Relaxed structures from a DFT study of these cases:
- Ag on W's site in W (Im-3m)
- dissolved Ag in W (Im-3m)
- Ag migration by the vacancy mechanism in W (Im-3m)

They can include metastable forms and reference structures, such as a clean host or a free molecule. Learned potentials proposed many of the starting structures, and made any amorphous part.

The perfect supercell (W108), relaxed in r2SCAN:
108
Lattice="-9.5062 0 -9.5062 9.5062 -9.5062 0 -9.5062 -9.5062 0" pbc="T T T"
W -7.928 -17.429 -7.921
W -11.096 -14.26 -7.921
W -7.928 -14.26 -7.921
W -4.759 -14.26 -7.921
W -14.265 -11.091 -7.921
W -11.096 -11.091 -7.922
W -7.928 -11.091 -7.921
W -4.759 -11.091 -7.921
W -1.59 -11.091 -7.921
W -14.265 -7.923 -7.921
W -11.096 -7.923 -7.921
W -7.928 -7.923 -7.921
W -4.759 -7.923 -7.921
W -1.59 -7.923 -7.921
W -11.096 -4.754 -7.921
W -7.928 -4.754 -7.921
W -4.759 -4.754 -7.922
W -7.928 -1.585 -7.921
W -6.343 -15.845 -6.337
W -3.175 -15.845 -6.337
W -9.512 -12.676 -6.337
W -6.343 -12.676 -6.337
W -3.174 -12.676 -6.337
W -0.006 -12.676 -6.337
W -12.681 -9.507 -6.337
W -9.512 -9.507 -6.337
W -6.343 -9.507 -6.337
W -3.175 -9.507 -6.337
W -0.006 -9.507 -6.337
W 3.163 -9.507 -6.337
W -9.512 -6.338 -6.337
W -6.343 -6.338 -6.337
W -3.175 -6.338 -6.337
W -0.006 -6.338 -6.337
W -6.343 -3.17 -6.337
W -3.175 -3.17 -6.337
W -4.759 -17.429 -4.753
W -7.928 -14.26 -4.753
W -4.759 -14.26 -4.753
W -1.59 -14.26 -4.753
W -11.096 -11.092 -4.753
W -7.928 -11.091 -4.753
W -4.759 -11.091 -4.753
W -1.59 -11.091 -4.753
W 1.578 -11.091 -4.753
W -11.096 -7.923 -4.753
W -7.928 -7.923 -4.753
W -4.759 -7.923 -4.753
W -1.59 -7.923 -4.753
W 1.578 -7.923 -4.753
W -7.928 -4.754 -4.753
W -4.759 -4.754 -4.753
W -1.59 -4.754 -4.753
W -4.759 -1.585 -4.753
W -3.175 -15.845 -3.168
W -0.006 -15.844 -3.168
W -6.343 -12.676 -3.168
W -3.175 -12.676 -3.168
W -0.006 -12.676 -3.168
W 3.163 -12.676 -3.168
W -9.512 -9.507 -3.168
W -6.343 -9.507 -3.168
W -3.175 -9.507 -3.168
W -0.006 -9.507 -3.168
W 3.163 -9.507 -3.168
W 6.332 -9.507 -3.168
W -6.343 -6.338 -3.168
W -3.175 -6.338 -3.168
W -0.006 -6.338 -3.168
W 3.163 -6.338 -3.168
W -3.175 -3.17 -3.168
W -0.006 -3.17 -3.168
W -1.59 -17.429 -1.584
W -4.759 -14.26 -1.584
W -1.59 -14.26 -1.584
W 1.578 -14.26 -1.584
W -7.928 -11.091 -1.584
W -4.759 -11.091 -1.584
W -1.59 -11.091 -1.584
W 1.578 -11.091 -1.584
W 4.747 -11.091 -1.584
W -7.928 -7.923 -1.584
W -4.759 -7.923 -1.584
W -1.59 -7.923 -1.584
W 1.578 -7.923 -1.584
W 4.747 -7.923 -1.584
W -4.759 -4.754 -1.584
W -1.59 -4.754 -1.584
W 1.579 -4.754 -1.584
W -1.59 -1.585 -1.584
W -0.006 -15.845 0
W 3.163 -15.845 0
W -3.175 -12.676 0
W -0.006 -12.676 0
W 3.163 -12.676 0
W 6.332 -12.676 0
W -6.343 -9.507 0
W -3.175 -9.507 0
W -0.006 -9.507 0
W 3.163 -9.507 0
W 6.332 -9.507 0
W 9.5 -9.507 0
W -3.175 -6.338 0
W -0.006 -6.338 0
W 3.163 -6.338 0
W 6.332 -6.338 0
W -0.006 -3.17 0
W 3.163 -3.17 0
